Relaxed structures from a DFT study of the step GeH4(g) → GeH3* + H* (at the two atoms of one dimer (bare Si and bare Si)) on clean Si0.75Ge0.25(001)-2×1

They can include metastable forms, forms that only their symmetry keeps from distorting, and reference structures, such as a clean host or a free molecule. Many lattices were held, and may come from another functional. Learned potentials proposed many of the starting structures, and made any amorphous part.

A slab (28 Ge, 36 H and 85 Si atoms), relaxed in r2SCAN+rVV10 with the first 64 atoms held:
149
Lattice="15.5313 0 0 0 15.5313 0 0 0 22" pbc="T T F"
H 1.941 0.808 4.782
H 5.824 0.808 4.782
H 9.707 0.808 4.782
H 13.59 0.77 4.75
H 1.941 3.074 4.782
H 5.824 3.074 4.782
H 9.707 3.074 4.782
H 13.59 3.112 4.75
H 1.941 4.691 4.782
H 5.824 4.691 4.782
H 9.707 4.653 4.75
H 13.59 4.653 4.75
H 1.941 6.957 4.782
H 5.824 6.957 4.782
H 9.707 6.995 4.75
H 13.59 6.995 4.75
H 1.941 8.536 4.75
H 5.824 8.574 4.782
H 9.707 8.574 4.782
H 13.59 8.574 4.782
H 5.824 10.84 4.782
H 9.707 10.84 4.782
H 13.59 10.84 4.782
H 1.941 10.878 4.75
H 1.941 12.457 4.782
H 5.824 12.457 4.782
H 9.707 12.457 4.782
H 13.59 12.457 4.782
H 1.941 14.723 4.782
H 5.824 14.723 4.782
H 9.707 14.723 4.782
H 13.59 14.723 4.782
Si 1.941 1.941 5.75
Si 5.824 1.941 5.75
Si 9.707 1.941 5.75
Ge 13.59 1.941 5.75
Si 1.941 5.824 5.75
Si 5.824 5.824 5.75
Ge 9.707 5.824 5.75
Ge 13.59 5.824 5.75
Ge 1.941 9.707 5.75
Si 5.824 9.707 5.75
Si 9.707 9.707 5.75
Si 13.59 9.707 5.75
Si 1.941 13.59 5.75
Si 5.824 13.59 5.75
Si 9.707 13.59 5.75
Si 13.59 13.59 5.75
Si 0 1.941 7.123
Ge 3.883 1.941 7.123
Si 7.766 1.941 7.123
Si 11.649 1.941 7.123
Ge 0 5.824 7.123
Si 3.883 5.824 7.123
Si 7.766 5.824 7.123
Si 11.649 5.824 7.123
Si 0 9.707 7.123
Si 3.883 9.707 7.123
Si 7.766 9.707 7.123
Si 11.649 9.707 7.123
Ge 0 13.59 7.123
Ge 3.883 13.59 7.123
Si 7.766 13.59 7.123
Si 11.649 13.59 7.123
Si 7.755 0.002 8.486
Ge 11.705 0 8.521
Si 15.516 0.029 8.503
Si 3.882 3.91 8.497
Si 7.68 3.886 8.459
Si 11.679 3.88 8.459
Si 15.482 3.851 8.497
Si 0.029 7.796 8.487
Si 3.932 7.769 8.472
Ge 7.736 7.762 8.516
Ge 11.691 7.766 8.502
Si 3.881 11.623 8.49
Si 7.738 11.646 8.464
Si 11.646 11.648 8.461
Si 15.509 11.622 8.486
Ge 3.949 15.528 8.567
Si 9.689 11.635 9.747
Si 1.93 0.01 9.796
Si 1.907 3.878 9.765
Ge 9.672 3.874 9.76
Si 1.986 7.775 9.759
Si 9.727 7.759 9.818
Si 1.922 11.649 9.767
Si 9.699 15.528 9.795
Si 13.563 3.839 9.912
Si 5.787 3.897 9.912
Si 5.8 7.766 9.946
Ge 13.571 11.657 9.94
Si 13.647 0.011 9.975
Ge 13.664 7.794 9.975
Ge 5.81 11.666 9.951
Si 5.902 15.511 9.982
Si 1.929 1.946 11.099
Si 9.69 1.919 11.136
Si 1.927 5.826 11.075
Si 9.686 5.827 11.118
Si 1.941 9.711 11.095
Si 9.689 9.712 11.088
Si 1.942 13.596 11.092
Si 9.685 13.569 11.07
Si 13.542 1.942 11.351
Ge 5.786 1.959 11.367
Ge 5.802 5.824 11.385
Ge 13.62 5.771 11.382
Ge 5.844 9.681 11.427
Si 13.613 9.734 11.412
Si 5.844 13.612 11.403
Si 13.639 13.617 11.363
Si 3.723 1.855 12.644
Si 11.53 1.851 12.631
Si 11.534 5.844 12.602
Si 3.721 5.924 12.631
Si 3.744 9.562 12.646
Si 11.546 9.664 12.582
Si 0.122 9.829 12.641
Si 0.118 13.474 12.626
Si 7.896 13.484 12.626
Si 3.779 13.729 12.605
Ge 11.568 13.703 12.636
Ge 0.052 2.044 12.663
Ge 7.843 2.063 12.742
Si 0.151 5.712 12.653
Ge 7.902 5.794 12.715
Si 7.947 9.775 12.66
Si 2.854 3.891 13.369
Si 10.633 3.857 13.425
Si 0.984 7.776 13.368
Ge 2.902 11.656 13.429
Si 10.612 11.652 13.386
Si 0.98 15.503 13.394
Si 8.777 15.518 13.378
Si 10.907 7.765 13.832
Si 8.506 7.824 13.86
Si 11 0.035 14.095
Si 0.65 3.912 14.134
Si 3.198 7.746 14.072
Si 8.397 11.649 14.059
Si 0.593 11.657 14.106
Ge 3.278 0.004 14.22
Ge 8.382 3.921 14.354
H 8.034 7.844 15.276
H 13.536 7.708 15.666
Ge 12.025 7.771 15.924
H 11.717 9.046 16.709
H 11.625 6.554 16.759

A slab (28 Ge, 36 H and 85 Si atoms), relaxed in rev-vdW-DF2 with the first 64 atoms held:
149
Lattice="15.5313 0 0 0 15.5313 0 0 0 22" pbc="T T F"
H 1.941 0.808 4.782
H 5.824 0.808 4.782
H 9.707 0.808 4.782
H 13.59 0.77 4.75
H 1.941 3.074 4.782
H 5.824 3.074 4.782
H 9.707 3.074 4.782
H 13.59 3.112 4.75
H 1.941 4.691 4.782
H 5.824 4.691 4.782
H 9.707 4.653 4.75
H 13.59 4.653 4.75
H 1.941 6.957 4.782
H 5.824 6.957 4.782
H 9.707 6.995 4.75
H 13.59 6.995 4.75
H 1.941 8.536 4.75
H 5.824 8.574 4.782
H 9.707 8.574 4.782
H 13.59 8.574 4.782
H 5.824 10.84 4.782
H 9.707 10.84 4.782
H 13.59 10.84 4.782
H 1.941 10.878 4.75
H 1.941 12.457 4.782
H 5.824 12.457 4.782
H 9.707 12.457 4.782
H 13.59 12.457 4.782
H 1.941 14.723 4.782
H 5.824 14.723 4.782
H 9.707 14.723 4.782
H 13.59 14.723 4.782
Si 1.941 1.941 5.75
Si 5.824 1.941 5.75
Si 9.707 1.941 5.75
Ge 13.59 1.941 5.75
Si 1.941 5.824 5.75
Si 5.824 5.824 5.75
Ge 9.707 5.824 5.75
Ge 13.59 5.824 5.75
Ge 1.941 9.707 5.75
Si 5.824 9.707 5.75
Si 9.707 9.707 5.75
Si 13.59 9.707 5.75
Si 1.941 13.59 5.75
Si 5.824 13.59 5.75
Si 9.707 13.59 5.75
Si 13.59 13.59 5.75
Si 0 1.941 7.123
Ge 3.883 1.941 7.123
Si 7.766 1.941 7.123
Si 11.649 1.941 7.123
Ge 0 5.824 7.123
Si 3.883 5.824 7.123
Si 7.766 5.824 7.123
Si 11.649 5.824 7.123
Si 0 9.707 7.123
Si 3.883 9.707 7.123
Si 7.766 9.707 7.123
Si 11.649 9.707 7.123
Ge 0 13.59 7.123
Ge 3.883 13.59 7.123
Si 7.766 13.59 7.123
Si 11.649 13.59 7.123
Si 7.757 0.001 8.499
Si 15.515 0.036 8.521
Si 15.485 3.844 8.519
Si 3.876 3.917 8.514
Si 7.675 3.887 8.471
Si 11.681 3.88 8.469
Si 0.042 7.803 8.505
Si 3.93 7.77 8.488
Ge 7.737 7.761 8.542
Ge 11.691 7.766 8.53
Si 3.878 11.617 8.506
Si 7.744 11.646 8.476
Si 11.642 11.647 8.47
Si 15.518 11.616 8.506
Ge 11.703 0.001 8.551
Ge 3.948 15.528 8.607
Si 1.915 0.011 9.842
Si 1.909 3.877 9.806
Ge 9.672 3.868 9.798
Si 1.99 7.778 9.801
Si 1.928 11.647 9.807
Si 9.693 11.631 9.776
Si 9.686 15.52 9.843
Si 13.56 3.834 9.932
Si 5.783 3.901 9.928
Si 9.727 7.757 9.874
Si 13.657 0.016 10.01
Si 5.792 7.767 9.976
Ge 13.68 7.802 10.015
Ge 5.812 11.671 9.98
Ge 13.569 11.658 9.966
Si 5.919 15.506 10.018
Si 1.925 5.826 11.127
Si 9.693 9.718 11.141
Si 1.943 13.595 11.144
Si 9.682 13.556 11.121
Si 1.922 1.946 11.157
Si 9.68 1.91 11.2
Si 9.689 5.823 11.184
Si 1.944 9.714 11.155
Si 13.53 1.948 11.387
Ge 5.781 1.965 11.407
Ge 5.801 5.822 11.433
Ge 13.629 5.761 11.43
Si 13.653 13.622 11.401
Ge 5.849 9.678 11.48
Si 13.619 9.744 11.47
Si 5.853 13.616 11.453
Si 11.553 9.67 12.646
Si 3.717 1.848 12.71
Si 11.528 1.848 12.689
Ge 0.033 2.069 12.74
Si 0.158 5.704 12.727
Si 11.542 5.844 12.674
Si 3.716 5.934 12.699
Si 3.746 9.541 12.722
Si 0.122 9.848 12.713
Si 7.958 9.794 12.733
Si 0.119 13.466 12.688
Si 7.898 13.468 12.692
Si 3.787 13.745 12.66
Ge 11.582 13.72 12.702
Ge 7.83 2.08 12.838
Ge 7.904 5.784 12.807
Si 2.842 3.894 13.438
Si 0.987 7.782 13.439
Si 8.789 15.511 13.445
Si 10.637 3.857 13.518
Ge 2.898 11.656 13.51
Si 10.603 11.659 13.466
Si 0.978 15.507 13.468
Si 8.513 7.842 13.942
Si 10.92 7.772 13.911
Si 11.026 0.049 14.213
Si 3.214 7.74 14.194
Si 0.556 11.666 14.229
Si 8.37 11.653 14.191
Ge 3.305 0.002 14.348
Si 0.633 3.929 14.27
Ge 8.373 3.925 14.526
H 8.041 7.872 15.372
H 13.584 7.73 15.738
Ge 12.062 7.786 16.008
H 11.753 9.069 16.804
H 11.674 6.556 16.853

A slab (28 Ge, 36 H and 85 Si atoms), relaxed in PBEsol with the first 64 atoms held:
149
Lattice="15.5313 0 0 0 15.5313 0 0 0 22" pbc="T T F"
H 1.941 0.808 4.782
H 5.824 0.808 4.782
H 9.707 0.808 4.782
H 13.59 0.77 4.75
H 1.941 3.074 4.782
H 5.824 3.074 4.782
H 9.707 3.074 4.782
H 13.59 3.112 4.75
H 1.941 4.691 4.782
H 5.824 4.691 4.782
H 9.707 4.653 4.75
H 13.59 4.653 4.75
H 1.941 6.957 4.782
H 5.824 6.957 4.782
H 9.707 6.995 4.75
H 13.59 6.995 4.75
H 1.941 8.536 4.75
H 5.824 8.574 4.782
H 9.707 8.574 4.782
H 13.59 8.574 4.782
H 5.824 10.84 4.782
H 9.707 10.84 4.782
H 13.59 10.84 4.782
H 1.941 10.878 4.75
H 1.941 12.457 4.782
H 5.824 12.457 4.782
H 9.707 12.457 4.782
H 13.59 12.457 4.782
H 1.941 14.723 4.782
H 5.824 14.723 4.782
H 9.707 14.723 4.782
H 13.59 14.723 4.782
Si 1.941 1.941 5.75
Si 5.824 1.941 5.75
Si 9.707 1.941 5.75
Ge 13.59 1.941 5.75
Si 1.941 5.824 5.75
Si 5.824 5.824 5.75
Ge 9.707 5.824 5.75
Ge 13.59 5.824 5.75
Ge 1.941 9.707 5.75
Si 5.824 9.707 5.75
Si 9.707 9.707 5.75
Si 13.59 9.707 5.75
Si 1.941 13.59 5.75
Si 5.824 13.59 5.75
Si 9.707 13.59 5.75
Si 13.59 13.59 5.75
Si 0 1.941 7.123
Ge 3.883 1.941 7.123
Si 7.766 1.941 7.123
Si 11.649 1.941 7.123
Ge 0 5.824 7.123
Si 3.883 5.824 7.123
Si 7.766 5.824 7.123
Si 11.649 5.824 7.123
Si 0 9.707 7.123
Si 3.883 9.707 7.123
Si 7.766 9.707 7.123
Si 11.649 9.707 7.123
Ge 0 13.59 7.123
Ge 3.883 13.59 7.123
Si 7.766 13.59 7.123
Si 11.649 13.59 7.123
Si 7.758 0.001 8.483
Ge 11.707 0 8.53
Si 15.517 0.032 8.503
Si 15.48 3.849 8.501
Si 3.879 3.913 8.498
Si 7.674 3.887 8.46
Si 11.678 3.88 8.458
Si 0.035 7.799 8.49
Si 3.936 7.769 8.473
Ge 7.737 7.762 8.522
Ge 11.696 7.766 8.512
Si 3.882 11.62 8.49
Si 7.737 11.645 8.465
Si 11.645 11.647 8.459
Si 15.51 11.62 8.489
Ge 3.953 15.528 8.58
Si 9.691 11.629 9.749
Si 1.925 0.014 9.805
Si 1.907 3.878 9.772
Ge 9.669 3.869 9.768
Si 1.99 7.779 9.767
Si 9.728 7.756 9.834
Si 1.925 11.649 9.772
Si 9.695 15.523 9.807
Si 13.559 3.838 9.911
Si 5.782 3.9 9.91
Ge 13.568 11.658 9.941
Si 13.656 0.014 9.98
Si 5.799 7.767 9.95
Ge 13.676 7.797 9.987
Ge 5.808 11.668 9.955
Si 5.916 15.51 9.987
Si 1.924 1.949 11.113
Si 1.926 5.828 11.083
Si 9.69 5.823 11.138
Si 1.942 9.715 11.109
Si 9.695 9.713 11.102
Si 1.94 13.597 11.098
Si 9.683 13.56 11.077
Si 9.683 1.912 11.154
Si 13.537 1.946 11.351
Ge 5.784 1.962 11.365
Ge 5.803 5.824 11.391
Ge 13.626 5.766 11.39
Ge 5.848 9.68 11.435
Si 13.62 9.741 11.422
Si 5.846 13.615 11.406
Si 13.648 13.619 11.361
Si 3.722 1.84 12.649
Si 11.531 1.835 12.636
Si 11.541 5.844 12.62
Si 3.72 5.942 12.636
Si 11.555 9.661 12.594
Si 0.12 13.456 12.632
Si 7.894 13.466 12.628
Ge 11.576 13.725 12.637
Si 3.781 13.754 12.604
Ge 0.042 2.064 12.676
Si 0.157 5.691 12.667
Ge 7.904 5.784 12.737
Si 3.745 9.538 12.656
Si 0.125 9.849 12.654
Si 7.952 9.797 12.674
Ge 7.832 2.081 12.766
Si 2.838 3.892 13.331
Si 1 7.775 13.33
Si 10.591 11.662 13.344
Si 8.793 15.518 13.335
Si 10.61 3.849 13.4
Ge 2.898 11.657 13.403
Si 1.001 15.504 13.353
Si 10.904 7.767 13.849
Si 8.509 7.835 13.86
Si 11 0.04 14.13
Si 3.199 7.743 14.112
Si 0.596 11.661 14.144
Si 8.393 11.657 14.103
Si 0.655 3.913 14.179
Ge 3.279 0.005 14.254
Ge 8.384 3.922 14.405
H 8.045 7.858 15.295
H 13.496 7.729 15.754
Ge 11.973 7.783 15.971
H 11.632 9.063 16.747
H 11.554 6.559 16.798
